Relaxed structures: LuHI2

A uniaxial stress strained LuHI2 along [11-20]. Positive strain is tensile. Indices refer to the conventional cell of the ordered crystal (P63/mmc). The atoms and the rest of the lattice relaxed, so that the only stress is the imposed one.

LuHI2 (P63/mmc), -0.8% uniaxial strain along [11-20], relaxed in rev-vdW-DF2 (VASP):
{"group": "Cmcm", "cell": {"a": 3.865, "b": 6.762, "c": 15.355}, "sites": [["H", "4c", 0, 0.3332, 0.25], ["I", "8f", 0, 0.3338, 0.6138], ["Lu", "4c", 0, 0.0008, 0.75]]}

LuHI2 (P63/mmc), -0.8% uniaxial strain along [11-20], relaxed in r2SCAN+D3(BJ) (VASP):
{"group": "Cmcm", "cell": {"a": 3.875, "b": 6.781, "c": 15.444}, "sites": [["H", "4c", 0, 0.334, 0.25], ["I", "8f", 0, 0.3333, 0.615], ["Lu", "4c", 0, 0.0003, 0.75]]}

LuHI2 (P63/mmc), +0.8% uniaxial strain along [11-20], relaxed in rev-vdW-DF2 (VASP):
{"group": "Cmcm", "cell": {"a": 3.927, "b": 6.735, "c": 15.312}, "sites": [["H", "4c", 0, 0.3335, 0.75], ["I", "8f", 0, 0.3329, 0.1139], ["Lu", "4c", 0, 0.0009, 0.75]]}

LuHI2 (P63/mmc), +0.8% uniaxial strain along [11-20], relaxed in r2SCAN+D3(BJ) (VASP):
{"group": "Cmcm", "cell": {"a": 3.938, "b": 6.752, "c": 15.394}, "sites": [["H", "4c", 0, 0.3329, 0.75], ["I", "8f", 0, 0.3332, 0.115], ["Lu", "4c", 0, 0.0005, 0.75]]}

LuHI2 (P63/mmc), +1.6% uniaxial strain along [11-20], relaxed in rev-vdW-DF2 (VASP):
{"group": "Cmcm", "cell": {"a": 3.959, "b": 6.723, "c": 15.296}, "sites": [["H", "4c", 0, 0.3336, 0.75], ["I", "8f", 0, 0.3325, 0.114], ["Lu", "4c", 0, 0.0017, 0.75]]}

LuHI2 (P63/mmc), +1.6% uniaxial strain along [11-20], relaxed in r2SCAN+D3(BJ) (VASP):
{"group": "Cmcm", "cell": {"a": 3.969, "b": 6.74, "c": 15.367}, "sites": [["H", "4c", 0, 0.3325, 0.75], ["I", "8f", 0, 0.3331, 0.115], ["Lu", "4c", 0, 0.001, 0.75]]}

LuHI2 (P63/mmc), +1.6% uniaxial strain along [11-20], other dimensions held, relaxed in rev-vdW-DF2 (VASP):
{"group": "Cmcm", "cell": {"a": 3.959, "b": 6.748, "c": 15.335}, "sites": [["H", "4c", 0, 0.3334, 0.75], ["I", "8f", 0, 0.3326, 0.1144], ["Lu", "4c", 0, 0.0013, 0.75]]}

LuHI2 (P63/mmc), +1.6% uniaxial strain along [11-20], other dimensions held, relaxed in r2SCAN+D3(BJ) (VASP):
{"group": "Cmcm", "cell": {"a": 3.969, "b": 6.767, "c": 15.42}, "sites": [["H", "4c", 0, 0.3325, 0.75], ["I", "8f", 0, 0.3332, 0.1155], ["Lu", "4c", 0, 0.0007, 0.75]]}
